Relaxed surfaces of BaPt4LaY2 (Pmmn)

Miller indices refer to the conventional cell with roughly a = 3.9 Å, b = 4.5 Å, c = 22.6 Å. A slab's termination, or an adsorbate's site, needn't be the most stable one. Unless it was free, the lattice is the bulk crystal's, which may come from another functional.

A (001) slab (2 Ba, 2 La, 8 Pt and 4 Y atoms), relaxed in r2SCAN:
16
Lattice="3.9581 0 0 0 4.5099 0 0 0 35.1976" pbc="T T F"
Ba 2.969 3.382 7.833
Pt 0.99 1.127 8.898
Pt 0.99 3.382 10.721
La 2.969 1.127 11.201
Y 0.99 3.382 13.622
Pt 2.969 1.127 14.161
Pt 2.969 3.382 15.905
Y 0.99 1.127 16.449
Y 2.969 3.382 18.748
Pt 0.99 1.127 19.293
Pt 0.99 3.382 21.037
Y 2.969 1.127 21.576
La 0.99 3.382 23.997
Pt 2.969 1.127 24.476
Pt 2.969 3.382 26.3
Ba 0.99 1.127 27.364

A (001) slab with BaLaPt2Y2 beyond the crystal's formula (8 Ba, 8 La, 30 Pt and 16 Y atoms), relaxed in r2SCAN:
62
Lattice="4.5099 0 0 0 7.9162 0 0 0 57.3806" pbc="T T F"
Ba 3.382 0.972 7.949
Ba 3.382 4.966 7.949
Pt 1.127 6.927 8.897
Pt 3.382 2.969 10.678
Pt 3.382 6.927 10.767
La 1.127 1.002 11.224
La 1.127 4.936 11.224
Y 3.382 2.969 13.65
Y 3.382 6.927 13.64
Pt 1.127 1.011 14.143
Pt 1.127 4.926 14.143
Pt 3.382 0.989 15.907
Pt 3.382 4.948 15.907
Y 1.127 6.927 16.45
Y 1.127 2.969 16.46
Y 3.382 0.988 18.752
Y 3.382 4.95 18.752
Pt 1.127 2.969 19.299
Pt 1.127 6.927 19.293
Pt 3.382 2.969 21.044
Pt 3.382 6.927 21.045
Y 1.127 0.988 21.572
Y 1.127 4.949 21.572
La 3.382 2.969 23.997
La 3.382 6.927 23.999
Pt 1.127 0.99 24.457
Pt 1.127 4.948 24.457
Pt 3.382 0.99 26.382
Pt 3.382 4.948 26.383
Ba 1.127 2.969 27.296
Ba 1.127 6.927 27.296
Ba 3.382 0.989 30.084
Ba 3.382 4.948 30.085
Pt 1.127 2.968 30.998
Pt 1.127 6.927 30.998
Pt 3.382 2.968 32.924
Pt 3.382 6.927 32.924
La 1.127 0.99 33.383
La 1.127 4.948 33.382
Y 3.382 2.97 35.809
Y 3.382 6.925 35.809
Pt 1.127 0.989 36.337
Pt 1.127 4.948 36.336
Pt 3.382 0.989 38.081
Pt 3.382 4.947 38.088
Y 1.127 2.971 38.628
Y 1.127 6.925 38.628
Y 3.382 0.99 40.921
Y 3.382 4.948 40.931
Pt 1.127 2.969 41.473
Pt 1.127 6.926 41.473
Pt 3.382 2.947 43.238
Pt 3.382 6.948 43.238
Y 1.127 0.99 43.731
Y 1.127 4.948 43.741
La 3.382 2.956 46.157
La 3.382 6.938 46.157
Pt 1.127 4.947 46.614
Pt 1.127 0.989 46.703
Pt 3.382 4.947 48.483
Ba 1.127 2.986 49.431
Ba 1.127 6.909 49.431

A (001) slab with Ba2Pt4Y2 beyond the crystal's formula (4 Ba, 2 La, 12 Pt and 6 Y atoms), relaxed in r2SCAN:
24
Lattice="3.9581 0 0 0 4.5099 0 0 0 45.9241" pbc="T T F"
Ba 0.99 3.382 7.43
Pt 2.969 1.127 8.563
Pt 2.969 3.382 10.217
Y 0.99 1.127 10.713
Y 2.969 3.382 13.011
Pt 0.99 1.127 13.566
Pt 0.99 3.382 15.317
Y 2.969 1.127 15.839
La 0.99 3.382 18.269
Pt 2.969 1.127 18.728
Pt 2.969 3.382 20.653
Ba 0.99 1.127 21.567
Ba 2.969 3.382 24.357
Pt 0.99 1.127 25.271
Pt 0.99 3.382 27.196
La 2.969 1.127 27.655
Y 0.99 3.382 30.086
Pt 2.969 1.127 30.607
Pt 2.969 3.382 32.358
Y 0.99 1.127 32.913
Y 2.969 3.382 35.211
Pt 0.99 1.127 35.707
Pt 0.99 3.382 37.361
Ba 2.969 1.127 38.494

A (001) slab with Ba3LaPt4 beyond the crystal's formula (4 Ba, 2 La, 8 Pt and 2 Y atoms), relaxed in r2SCAN:
16
Lattice="3.9581 0 0 0 4.5099 0 0 0 35.6815" pbc="T T F"
Ba 2.969 3.382 7.442
Pt 0.99 1.127 8.552
Pt 0.99 3.382 10.24
Y 2.969 1.127 10.705
La 0.99 3.382 13.134
Pt 2.969 1.127 13.605
Pt 2.969 3.382 15.526
Ba 0.99 1.127 16.441
Ba 2.969 3.382 19.241
Pt 0.99 1.127 20.155
Pt 0.99 3.382 22.077
La 2.969 1.127 22.547
Y 0.99 3.382 24.977
Pt 2.969 1.127 25.442
Pt 2.969 3.382 27.13
Ba 0.99 1.127 28.24
